Relaxed point defects in MgSnN2 (P-4m2)

Each is one defect in a periodic cell, named by the atoms that it adds and removes. Nearby atoms may have rearranged, and its site needn't be the most stable one. Unless it was free, the lattice is the bulk crystal's, which may come from another functional.

N in place of one Sn atom (Mg16N33Sn15, charge +1), loosely relaxed in r2SCAN+rVV10:
64
Lattice="0 0 -9.7027 6.7437 6.7437 -4.8513 6.7437 -6.7437 -4.8513" pbc="T T T"
Sn 11.752 -1.709 -17.042
Sn 11.787 1.687 -16.912
N 8.443 -3.371 -15.758
N 11.779 -0.031 -15.784
Mg 6.836 -3.398 -14.494
Mg 10.092 -0.01 -14.542
Mg 13.412 0.044 -14.534
Mg 10.091 3.383 -14.542
N 6.715 -1.702 -13.377
N 6.714 5.074 -13.378
N 10.124 -1.701 -13.324
N 6.748 1.686 -13.347
N 10.127 1.686 -13.329
N 7.114 -5.058 -12.916
Sn 8.398 -1.779 -12.217
Sn 5.008 -1.661 -12.19
Sn 5.057 1.686 -12.122
Sn 8.422 1.686 -12.131
N 7.97 -5.058 -11.811
N 8.288 -3.879 -11.149
N 5.073 -0.025 -10.957
N 5.073 3.398 -10.958
N 5.034 -3.338 -10.932
N 8.433 -0.09 -10.949
N 1.699 0.001 -10.906
N 11.862 0.021 -10.856
N 8.433 3.462 -10.949
Mg 6.668 -3.415 -9.683
Mg 3.407 0.034 -9.7
Mg 6.738 -0.017 -9.719
Mg 10.12 -0.026 -9.723
Mg 3.407 3.338 -9.7
Mg 6.738 3.39 -9.719
Mg 0.092 0.026 -9.641
N 10.058 -1.748 -8.57
N 3.495 1.686 -8.626
N 6.738 -5.057 -8.468
N 3.38 -1.671 -8.472
N 6.737 -1.721 -8.514
N 6.81 1.687 -8.53
N 10.182 1.687 -8.516
N 6.736 5.093 -8.514
Sn 1.654 -1.594 -7.366
Sn 5.019 1.686 -7.38
Sn 8.417 -1.699 -7.286
Sn 8.448 1.687 -7.297
Sn 5.059 -5.058 -7.243
Sn 5.07 -1.694 -7.246
Sn 5.07 5.066 -7.246
N 1.547 0.508 -6.298
N 5.041 0.013 -6.084
N 8.436 -0.006 -6.081
N 5.041 3.358 -6.084
N 8.436 3.38 -6.082
N 5.119 -3.393 -6.005
Mg 3.377 -3.345 -4.872
Mg 6.731 0.015 -4.879
Mg 3.348 0.115 -4.922
Mg 3.348 3.258 -4.922
Mg 6.73 3.357 -4.88
N 3.314 -1.623 -3.719
N 3.365 1.687 -3.627
Sn 1.672 -1.669 -2.435
Sn 1.697 1.686 -2.407

N in place of one Sn atom (Mg16N33Sn15, charge -1), loosely relaxed in r2SCAN+rVV10:
64
Lattice="0 0 -9.7027 6.7437 6.7437 -4.8513 6.7437 -6.7437 -4.8513" pbc="T T T"
N 11.799 -0.013 -15.787
Mg 10.113 0.019 -14.569
Mg 6.819 -3.301 -14.541
Mg 10.041 -3.305 -14.538
N 6.746 -1.631 -13.331
N 10.105 -1.638 -13.32
N 6.731 1.696 -13.345
N 10.128 1.694 -13.349
N 6.752 5.055 -13.348
N 7.221 -4.945 -13.205
N 8.435 -4.77 -12.38
Sn 5.049 5.043 -12.164
Sn 5.226 -5.055 -12.099
Sn 5.077 -1.654 -12.084
Sn 11.781 -1.653 -12.084
Sn 5.042 1.699 -12.125
Sn 8.432 1.689 -12.123
Sn 8.42 -1.73 -12.041
N 8.433 -3.936 -11.307
N 5.088 -3.376 -10.908
N 8.43 0.048 -10.88
N 8.429 3.326 -10.889
N 5.01 3.378 -10.892
N 4.992 0.049 -10.85
N 11.867 0.05 -10.849
Mg 6.81 -3.472 -9.818
Mg 3.377 -3.366 -9.713
Mg 6.724 0.012 -9.702
Mg 10.137 0.012 -9.703
Mg 6.724 3.382 -9.696
Mg 6.768 6.7 -9.709
Mg 0.116 0.039 -9.628
Mg 3.256 0.037 -9.627
N 6.762 -1.745 -8.572
N 10.101 -1.744 -8.571
N 6.745 -5.067 -8.506
N 3.364 -1.692 -8.497
N 6.637 1.687 -8.464
N 10.223 1.686 -8.469
N 6.704 5.04 -8.442
N 2.909 1.789 -8.349
Sn 5.071 -5.046 -7.275
Sn 5.067 -1.702 -7.315
Sn 8.431 -1.68 -7.336
Sn 8.43 1.698 -7.306
Sn 1.686 -1.647 -7.192
Sn 4.886 1.693 -7.247
N 8.431 -3.347 -6.11
N 5.054 -0.012 -6.088
N 8.428 0.001 -6.104
N 5.027 3.372 -6.055
N 8.428 3.368 -6.076
N 5.107 -3.368 -6.043
N 1.682 -0.168 -5.911
Mg 3.308 3.272 -4.964
Mg 3.344 -0.044 -4.861
Mg 6.741 0.025 -4.87
Mg 6.738 3.379 -4.86
Mg 3.393 -3.362 -4.847
N 3.37 1.676 -3.657
N 3.411 -1.705 -3.591
Sn 1.686 -1.683 -2.448
Sn 1.686 1.685 -2.445
N 1.684 0.004 -1.238

N in place of one Sn atom (Mg16N33Sn15, charge -3), loosely relaxed in r2SCAN+rVV10:
64
Lattice="0 0 -9.7027 6.7437 6.7437 -4.8513 6.7437 -6.7437 -4.8513" pbc="T T T"
N 8.444 -3.385 -15.753
N 8.453 -0.008 -15.761
N 11.796 -0.001 -15.76
N 8.454 3.402 -15.757
Mg 10.113 -0.029 -14.527
Mg 10.004 -3.469 -14.365
N 6.505 -5.044 -13.583
N 6.744 -1.638 -13.381
N 10.135 1.705 -13.374
N 6.73 5.064 -13.367
N 10.051 -1.726 -13.312
N 6.752 1.724 -13.348
Sn 5.123 -5.055 -12.199
Sn 5.093 -1.672 -12.119
Sn 5.091 1.694 -12.082
Sn 8.453 1.761 -12.125
Sn 5.053 5.043 -12.11
Sn 8.365 -1.809 -11.981
N 8.552 -4.084 -10.99
N 11.784 -0.027 -10.974
N 5.078 -3.374 -10.922
N 1.696 0.01 -10.916
N 5.032 0.015 -10.86
N 8.451 0.101 -10.947
N 8.437 3.506 -10.944
N 5.007 3.364 -10.844
Mg 6.762 -6.659 -9.752
Mg 6.836 -3.45 -9.815
Mg 3.408 -3.354 -9.719
Mg 6.802 0.01 -9.722
Mg 10.12 0.019 -9.725
Mg 6.774 3.391 -9.71
Mg 3.298 0.054 -9.587
N 6.75 -5.043 -8.472
N 3.384 -1.664 -8.512
N 6.797 -1.721 -8.537
N 10.121 -1.728 -8.527
N 6.888 1.702 -8.52
N 10.106 1.698 -8.487
N 6.767 5.106 -8.531
N 2.436 1.517 -8.087
Sn 5.044 1.711 -7.494
Sn 5.058 -5.044 -7.263
Sn 8.45 -1.699 -7.274
Sn 5.093 -1.648 -7.317
Sn 1.683 -1.547 -7.314
Sn 8.476 1.694 -7.264
Sn 5.039 5.04 -7.318
N 2.011 1.503 -6.9
N 5.04 -3.321 -6.115
N 5.095 0.057 -6.12
N 1.759 0.269 -6.144
N 5.102 3.353 -6.111
Mg 6.711 -6.708 -4.865
Mg 3.384 -3.358 -4.861
Mg 6.755 0.034 -4.869
Mg 3.447 0.056 -4.875
Mg 3.415 3.283 -4.918
Mg 6.749 3.386 -4.879
Mg 6.717 -3.365 -4.845
N 3.385 -1.647 -3.651
N 3.419 1.682 -3.602
Sn 1.695 -1.667 -2.437
Sn 1.699 1.693 -2.426

N in place of one Sn atom (Mg16N33Sn15, charge +2, atomic moments summing to 0.6 μB), loosely relaxed in r2SCAN+rVV10:
64
Lattice="0 0 -9.7027 6.7437 6.7437 -4.8513 6.7437 -6.7437 -4.8513" pbc="T T T"
Sn 11.742 -1.717 -17.035
Sn 11.77 1.687 -16.899
N 8.428 -3.374 -15.752
N 11.785 -0.035 -15.784
Mg 10.134 -3.333 -14.588
Mg 6.816 -3.392 -14.493
Mg 10.092 -0.006 -14.539
Mg 13.414 0.037 -14.531
Mg 10.091 3.379 -14.539
N 6.699 -1.7 -13.372
N 6.748 1.686 -13.351
N 6.698 5.072 -13.373
N 10.113 -1.702 -13.313
N 10.127 1.686 -13.33
N 7.095 -5.058 -12.907
Sn 4.998 -1.655 -12.183
Sn 8.382 -1.747 -12.22
Sn 11.81 -1.665 -12.098
Sn 5.057 1.686 -12.134
Sn 8.424 1.686 -12.135
N 7.932 -5.057 -11.798
N 8.313 -3.883 -11.183
N 5.04 -3.335 -10.932
N 8.429 -0.08 -10.944
N 1.685 0.003 -10.901
N 5.067 -0.012 -10.948
N 11.853 0.023 -10.859
N 5.067 3.384 -10.947
N 8.429 3.453 -10.945
Mg 6.669 -3.408 -9.679
Mg 3.39 -0.039 -9.737
Mg 6.741 -0.019 -9.72
Mg 10.118 -0.026 -9.722
Mg 6.741 3.392 -9.721
Mg 0.072 0.021 -9.641
N 3.674 1.686 -8.724
N 10.052 -1.749 -8.564
N 6.743 -5.058 -8.478
N 3.368 -1.67 -8.462
N 6.729 -1.715 -8.512
N 6.823 1.686 -8.527
N 10.184 1.687 -8.517
N 6.729 5.088 -8.512
Sn 1.637 -1.624 -7.37
Sn 8.408 -1.701 -7.286
Sn 5.133 1.685 -7.302
Sn 8.467 1.686 -7.287
Sn 8.408 5.075 -7.287
Sn 5.061 -5.057 -7.249
Sn 5.065 -1.707 -7.246
N 1.572 0.512 -6.333
N 5.035 0.006 -6.078
N 8.433 -0.008 -6.079
N 5.034 3.365 -6.079
N 8.433 3.381 -6.08
N 5.109 -3.395 -6.008
Mg 3.374 -3.344 -4.87
Mg 6.735 0.01 -4.871
Mg 3.345 0.113 -4.911
Mg 3.345 3.26 -4.911
Mg 6.734 3.362 -4.871
N 3.309 -1.621 -3.713
N 3.359 1.687 -3.625
Sn 1.692 1.687 -2.408

Mg in place of one N atom (Mg17N31Sn16, charge +1), loosely relaxed in r2SCAN+rVV10:
64
Lattice="0 0 -9.7027 6.7437 6.7437 -4.8513 6.7437 -6.7437 -4.8513" pbc="T T T"
Sn 11.806 -1.676 -16.95
N 8.484 -3.372 -15.762
N 8.433 0 -15.762
N 8.432 3.371 -15.762
N 11.807 -0.008 -15.69
Mg 6.867 -3.16 -14.611
Mg 10.091 -0.017 -14.551
Mg 10.09 3.39 -14.55
Mg 6.87 6.534 -14.609
Mg 6.761 0.024 -14.526
Mg 6.76 3.348 -14.526
N 10.067 1.686 -13.377
N 6.75 -1.666 -13.31
N 10.13 -1.668 -13.319
N 6.753 1.686 -13.321
N 6.749 5.038 -13.31
Sn 8.411 -5.062 -12.291
Sn 5.063 -1.696 -12.098
Sn 8.441 -1.723 -12.108
Sn 5.077 1.687 -12.097
Sn 8.415 1.686 -12.098
Sn 5.12 -5.055 -12.032
N 8.474 -3.401 -10.923
N 1.74 0.001 -10.911
N 5.066 -0.011 -10.906
N 8.376 -0.021 -10.929
N 11.811 0.088 -10.883
N 5.066 3.384 -10.906
N 8.376 3.392 -10.928
N 5.063 -3.362 -10.836
Mg 6.812 -3.353 -9.718
Mg 9.93 -0.156 -9.681
Mg 3.418 0.009 -9.672
Mg 6.717 -0.001 -9.681
Mg 11.673 1.686 -9.695
Mg 3.418 3.364 -9.671
Mg 6.717 3.373 -9.68
Mg 9.931 3.528 -9.681
N 6.83 -5.058 -8.535
N 3.386 -1.703 -8.468
N 6.749 -1.703 -8.46
N 10.127 -1.736 -8.466
N 3.487 1.686 -8.491
N 6.749 1.686 -8.49
N 10.047 1.685 -8.545
N 6.748 5.076 -8.459
Sn 5.08 -5.058 -7.514
Sn 5.06 -1.673 -7.263
Sn 8.446 -1.68 -7.27
Sn 1.697 -1.649 -7.257
Sn 8.408 1.685 -7.282
Sn 5.06 5.044 -7.26
Sn 5.09 1.686 -7.249
N 1.731 0.025 -6.068
N 5.066 -3.459 -6.033
N 5.089 -0.019 -6.028
N 5.088 3.391 -6.027
Mg 0.068 -0.019 -4.867
Mg 3.392 0.037 -4.848
Mg 3.391 3.333 -4.849
N 3.384 -1.637 -3.614
N 3.407 1.686 -3.618
Sn 1.702 -1.692 -2.419
Sn 1.739 1.686 -2.418

Mg in place of one N atom (Mg17N31Sn16, charge +5), relaxed in r2SCAN+rVV10:
64
Lattice="0 0 -9.7027 6.7437 6.7437 -4.8513 6.7437 -6.7437 -4.8513" pbc="T T T"
Sn 11.479 1.685 -16.517
N 8.493 -3.371 -15.797
N 11.806 -0.079 -15.675
Mg 10.035 -0.075 -14.495
Mg 6.756 0.058 -14.53
Mg 6.755 3.314 -14.529
Mg 10.035 3.447 -14.496
N 10.072 1.686 -13.412
N 6.738 -1.683 -13.307
N 10.11 -1.711 -13.308
N 6.747 1.685 -13.317
N 6.737 5.054 -13.306
Sn 8.427 -1.674 -12.125
Sn 5.051 -1.636 -12.116
Sn 5.064 1.686 -12.109
Sn 8.415 1.686 -12.117
Sn 5.05 5.008 -12.115
Sn 8.427 5.046 -12.125
N 8.439 -3.349 -10.893
N 1.747 0 -10.944
N 5.055 0.006 -10.899
N 8.397 -0.004 -10.925
N 11.807 0.094 -10.892
N 5.056 3.365 -10.898
N 8.397 3.377 -10.925
N 5.063 -3.294 -10.825
Mg 6.789 -3.344 -9.674
Mg 9.985 -0.142 -9.722
Mg 3.394 0.005 -9.696
Mg 6.724 -0.008 -9.709
Mg 3.394 3.366 -9.697
Mg 6.725 3.381 -9.709
N 6.805 -5.058 -8.55
N 3.367 -1.661 -8.456
N 6.745 -1.69 -8.47
N 10.141 -1.698 -8.485
N 3.426 1.686 -8.479
N 6.77 1.686 -8.526
N 10.217 1.686 -8.491
N 6.743 5.062 -8.469
Sn 5.069 -5.058 -7.514
Sn 5.054 -1.653 -7.297
Sn 8.46 -1.674 -7.317
Sn 5.144 1.686 -7.255
Sn 8.374 1.686 -7.265
Sn 5.052 5.024 -7.295
Sn 2.007 1.686 -7.047
N 8.441 -0.002 -6.083
N 8.44 3.374 -6.083
N 5.064 -3.466 -6.041
N 1.694 -0.022 -6.042
N 5.082 -0.009 -6.049
N 5.081 3.379 -6.049
Mg 6.843 -2.907 -5.134
Mg 6.842 6.279 -5.133
Mg 3.243 -3.229 -4.87
Mg 5.075 -5.057 -4.826
Mg 0.045 -0.028 -4.821
Mg 3.436 0.003 -4.803
Mg 3.436 3.369 -4.802
N 3.397 -1.673 -3.634
N 3.395 1.686 -3.645
Sn 1.715 -1.696 -2.465
Sn 1.724 1.686 -2.445

Mg in place of one N atom (Mg17N31Sn16, charge +2, atomic moments summing to 0.7 μB), loosely relaxed in r2SCAN+rVV10:
64
Lattice="0 0 -9.7027 6.7437 6.7437 -4.8513 6.7437 -6.7437 -4.8513" pbc="T T T"
N 8.485 -3.368 -15.773
N 11.803 -0.031 -15.683
Mg 6.756 0.044 -14.534
Mg 10.08 -0.022 -14.546
Mg 6.756 3.329 -14.534
Mg 10.08 3.395 -14.546
N 10.063 1.686 -13.376
N 10.121 -1.671 -13.315
N 6.746 -1.649 -13.306
N 6.748 1.686 -13.314
N 6.745 5.021 -13.306
Sn 8.42 -5.062 -12.2
Sn 5.059 -1.679 -12.097
Sn 8.436 -1.704 -12.107
Sn 5.068 1.687 -12.099
Sn 8.411 1.686 -12.098
Sn 5.058 5.05 -12.097
Sn 5.119 -5.057 -11.957
N 8.455 -3.389 -10.918
N 1.741 -0.002 -10.922
N 5.061 -0.003 -10.898
N 8.388 -0.013 -10.916
N 11.813 0.088 -10.885
N 5.061 3.376 -10.897
N 8.387 3.385 -10.915
N 5.059 -3.34 -10.83
Mg 6.8 -3.344 -9.703
Mg 9.966 -0.135 -9.689
Mg 3.406 0.005 -9.677
Mg 6.72 0 -9.684
Mg 11.775 1.687 -9.673
Mg 3.406 3.367 -9.675
Mg 6.72 3.372 -9.682
Mg 9.966 3.508 -9.689
N 6.816 -5.058 -8.538
N 3.377 -1.7 -8.464
N 6.747 -1.699 -8.461
N 10.133 -1.727 -8.477
N 3.431 1.686 -8.484
N 6.753 1.686 -8.489
N 10.13 1.686 -8.52
N 6.746 5.071 -8.459
Sn 5.071 -5.058 -7.508
Sn 1.691 -1.669 -7.256
Sn 5.057 -1.669 -7.273
Sn 8.453 -1.676 -7.287
Sn 5.081 1.685 -7.258
Sn 8.425 1.686 -7.285
Sn 5.056 5.041 -7.271
N 1.712 0.013 -6.064
N 8.433 0 -6.07
N 8.433 3.372 -6.07
N 5.07 -3.459 -6.035
N 5.081 -0.015 -6.039
N 5.081 3.386 -6.038
Mg 6.86 -3.06 -4.979
Mg 6.86 6.434 -4.978
Mg 0.055 -0.029 -4.851
Mg 3.393 0.034 -4.846
Mg 3.392 3.337 -4.847
N 3.39 -1.645 -3.625
N 3.398 1.686 -3.623
Sn 1.709 -1.695 -2.435
Sn 1.729 1.687 -2.424

Sn in place of one N atom (Mg16N31Sn17, charge +1), loosely relaxed in r2SCAN+rVV10:
64
Lattice="0 0 -9.7027 6.7437 6.7437 -4.8513 6.7437 -6.7437 -4.8513" pbc="T T T"
Sn 11.796 -1.654 -16.909
Sn 11.592 1.693 -16.761
N 11.738 -0.041 -15.621
Mg 10.035 -0.023 -14.493
Mg 6.743 0.059 -14.497
Mg 6.742 3.315 -14.496
Mg 10.037 3.406 -14.493
Sn 6.706 -5.102 -13.753
N 10.032 -1.736 -13.362
N 6.749 -1.727 -13.283
N 6.748 1.691 -13.281
N 10.092 1.691 -13.331
N 6.748 5.127 -13.286
Sn 5.057 -1.704 -12.059
Sn 8.437 -1.704 -12.055
Sn 5.049 1.691 -12.088
Sn 8.444 1.69 -12.083
N 11.752 -0.062 -11.013
N 5.059 0.004 -10.892
N 8.438 0.004 -10.885
N 5.059 3.38 -10.894
N 8.437 3.377 -10.887
N 4.995 -3.32 -10.772
N 8.489 -3.331 -10.786
Mg 6.746 -3.367 -9.668
Mg 3.348 0.034 -9.703
Mg 6.746 0.025 -9.704
Mg 10.148 0.038 -9.697
Mg 3.346 3.341 -9.706
Mg 6.745 3.353 -9.708
N 6.746 -5.055 -8.491
N 6.745 -1.654 -8.509
N 3.296 -1.63 -8.503
N 10.199 -1.633 -8.512
N 6.738 1.691 -8.498
N 6.745 5.031 -8.511
N 3.466 1.69 -8.438
N 10.005 1.69 -8.426
Sn 5.005 -1.617 -7.376
Sn 8.49 -1.613 -7.385
Sn 4.996 4.99 -7.389
Sn 8.499 4.986 -7.402
Sn 5.063 -5.058 -7.3
Sn 1.696 -1.657 -7.203
Sn 5.118 1.689 -7.246
Sn 8.351 1.689 -7.238
Sn 1.866 1.688 -7.09
N 5.014 -3.313 -6.156
N 8.496 -3.311 -6.176
N 5.103 -0.018 -6.046
N 8.385 -0.022 -6.042
N 5.102 3.4 -6.047
N 8.384 3.406 -6.043
N 1.748 -0.035 -5.929
Mg 6.763 -2.777 -5.297
Mg 6.767 6.106 -5.344
Mg 3.406 -3.408 -4.85
Mg 0.003 0.002 -4.817
Mg 3.454 -0.021 -4.8
Mg 3.45 3.402 -4.8
N 3.466 -1.736 -3.669
N 3.407 1.691 -3.639
Sn 1.694 1.686 -2.46
N 1.762 -0.066 -1.336

Sn in place of one N atom (Mg16N31Sn17, charge +5), loosely relaxed in r2SCAN+rVV10:
64
Lattice="0 0 -9.7027 6.7437 6.7437 -4.8513 6.7437 -6.7437 -4.8513" pbc="T T T"
Sn 11.765 -1.661 -16.947
Sn 11.558 1.74 -16.778
N 11.808 0.028 -15.733
Mg 10.09 -3.336 -14.58
Mg 6.747 -0.035 -14.507
Mg 10.044 0.074 -14.538
Mg 6.748 2.954 -14.45
Sn 6.745 -6.168 -14.247
N 9.996 -1.635 -13.395
N 6.746 5.247 -13.358
N 6.744 -1.718 -13.28
N 10.103 1.722 -13.306
N 6.744 1.528 -13.167
Sn 11.661 -1.643 -12.31
Sn 5.095 -1.625 -12.066
Sn 8.394 -1.628 -12.069
Sn 5.032 1.697 -12.027
Sn 8.459 1.697 -12.029
N 5.048 -3.317 -10.86
N 8.445 -3.317 -10.858
N 5.066 3.431 -10.89
N 8.423 3.431 -10.89
N 5.021 0.016 -10.839
N 8.468 0.015 -10.843
N 11.918 0.018 -10.836
Mg 6.748 -6.679 -9.68
Mg 3.366 0.038 -9.653
Mg 6.747 0.041 -9.672
Mg 10.124 0.036 -9.653
Mg 6.746 3.437 -9.705
Mg 3.319 -3.296 -9.638
Mg 6.748 -3.327 -9.649
Mg 10.173 -3.295 -9.636
N 6.746 -5.024 -8.483
N 3.368 -1.622 -8.464
N 6.747 -1.639 -8.479
N 10.123 -1.623 -8.46
N 3.411 1.763 -8.469
N 6.745 1.763 -8.521
N 10.081 1.764 -8.47
N 6.745 5.132 -8.444
Sn 5.067 -4.989 -7.298
Sn 8.424 -4.987 -7.298
Sn 5.067 -1.609 -7.286
Sn 8.424 -1.609 -7.283
Sn 5.128 1.757 -7.267
Sn 8.363 1.758 -7.27
Sn 1.729 -1.659 -7.245
Sn 1.932 1.738 -7.072
N 5.06 -3.329 -6.073
N 8.429 -3.33 -6.07
N 5.09 0.083 -6.056
N 8.404 0.085 -6.057
N 1.689 0.025 -6.025
N 5.163 3.53 -6.037
N 8.326 3.533 -6.042
Mg 6.737 5.076 -5.688
Mg 6.744 -3.11 -4.997
Mg 3.403 -3.333 -4.88
Mg 3.45 0.073 -4.835
N 3.495 -1.633 -3.688
N 3.388 1.722 -3.602
Sn 1.83 -1.641 -2.609
N 1.567 0.022 -1.131

Sn in place of one N atom (Mg16N31Sn17, charge -1), loosely relaxed in r2SCAN+rVV10:
64
Lattice="0 0 -9.7027 6.7437 6.7437 -4.8513 6.7437 -6.7437 -4.8513" pbc="T T T"
Sn 11.818 -1.662 -16.919
Sn 11.655 1.688 -16.785
N 11.732 -0.057 -15.607
Mg 10.052 -3.403 -14.558
Mg 10.032 -0.029 -14.495
Mg 6.743 0.094 -14.522
Mg 6.743 3.282 -14.522
Mg 10.033 3.406 -14.494
Sn 6.713 -5.057 -13.732
N 10.022 -1.741 -13.359
N 6.75 -1.516 -13.271
N 6.748 1.688 -13.281
N 10.096 1.688 -13.326
N 6.748 4.891 -13.27
Sn 5.075 -1.707 -12.069
Sn 8.418 -1.701 -12.061
Sn 5.053 1.688 -12.084
Sn 8.44 1.69 -12.081
N 11.77 -0.089 -11.041
N 5.036 0.005 -10.879
N 8.46 0.01 -10.872
N 5.036 3.37 -10.878
N 8.46 3.37 -10.873
N 4.988 -3.312 -10.756
N 8.495 -3.322 -10.771
Mg 6.745 -3.364 -9.672
Mg 3.308 0.036 -9.707
Mg 6.745 0.03 -9.723
Mg 10.19 0.039 -9.7
Mg 6.746 3.347 -9.724
N 6.746 -5.056 -8.496
N 3.28 -1.626 -8.507
N 6.745 -1.639 -8.535
N 10.211 -1.631 -8.518
N 6.741 1.689 -8.513
N 6.745 5.014 -8.535
N 3.45 1.688 -8.449
N 10.031 1.688 -8.436
Sn 5.008 -1.614 -7.392
Sn 8.484 -1.61 -7.401
Sn 5.007 4.988 -7.394
Sn 8.484 4.986 -7.401
Sn 5.076 -5.057 -7.279
Sn 8.425 -5.056 -7.289
Sn 5.106 1.687 -7.278
Sn 8.373 1.688 -7.273
Sn 1.674 -1.662 -7.211
Sn 1.814 1.689 -7.118
N 5.028 -3.281 -6.187
N 8.479 -3.279 -6.205
N 5.096 -0.004 -6.066
N 8.391 -0.008 -6.063
N 5.096 3.379 -6.067
N 8.392 3.384 -6.063
N 1.751 -0.044 -5.92
Mg 6.764 -2.822 -5.142
Mg 6.761 6.196 -5.144
Mg 3.446 -3.406 -4.849
Mg 0.002 -0.003 -4.82
Mg 3.455 -0.026 -4.802
Mg 3.456 3.402 -4.802
N 3.467 -1.737 -3.666
N 3.402 1.688 -3.633
N 1.735 -0.089 -1.352

Sn in place of one N atom (Mg16N31Sn17, charge +2, atomic moments summing to 0.7 μB), loosely relaxed in r2SCAN+rVV10:
64
Lattice="0 0 -9.7027 6.7437 6.7437 -4.8513 6.7437 -6.7437 -4.8513" pbc="T T T"
Sn 11.746 -1.639 -16.882
Sn 11.573 1.685 -16.821
N 8.384 0.026 -15.723
N 11.727 -0.013 -15.613
Mg 6.741 -0.029 -14.481
Mg 10.025 0.023 -14.487
Mg 6.715 3.132 -14.474
Mg 10.053 3.421 -14.479
Sn 6.656 -5.839 -13.79
N 10.01 -1.702 -13.367
N 6.758 -1.734 -13.27
N 10.102 1.702 -13.29
N 6.735 5.343 -13.269
N 6.747 1.617 -13.227
Sn 11.699 -1.722 -12.266
Sn 5.089 -1.692 -12.054
Sn 8.417 -1.688 -12.043
Sn 5.041 1.677 -12.05
Sn 8.448 1.685 -12.047
N 11.854 -0.062 -10.903
N 5.059 -0.009 -10.859
N 8.454 0 -10.852
N 5.07 3.394 -10.892
N 8.417 3.401 -10.886
N 5.002 -3.352 -10.821
N 8.463 -3.361 -10.833
Mg 6.74 -6.715 -9.669
Mg 6.739 -3.377 -9.662
Mg 3.361 0.015 -9.672
Mg 6.75 0.018 -9.661
Mg 10.143 3.341 -9.713
Mg 3.356 3.354 -9.704
Mg 6.739 3.374 -9.693
Mg 10.155 -3.33 -9.636
Mg 10.133 0.028 -9.645
N 6.749 -5.053 -8.469
N 6.742 -1.674 -8.478
N 10.133 -1.643 -8.453
N 6.727 1.715 -8.483
N 6.746 5.059 -8.484
N 3.347 -1.643 -8.448
N 3.476 1.716 -8.45
N 9.96 1.734 -8.42
Sn 5.08 -5.068 -7.268
Sn 5.052 -1.652 -7.28
Sn 8.43 -1.64 -7.281
Sn 1.728 -1.632 -7.181
Sn 1.849 1.69 -7.165
Sn 5.109 1.708 -7.234
Sn 8.325 1.729 -7.21
N 5.054 -3.368 -6.077
N 8.455 -3.357 -6.087
N 5.103 0.018 -6.034
N 5.118 3.462 -6.019
N 8.325 3.516 -6.012
N 1.741 0.003 -5.932
Mg 6.845 5.539 -5.587
Mg 6.76 -3.135 -5.012
Mg 3.461 0.036 -4.812
N 3.528 -1.706 -3.714
N 3.401 1.706 -3.604
Sn 1.832 -1.724 -2.637
Sn 1.686 1.679 -2.426
N 1.734 -0.084 -1.298
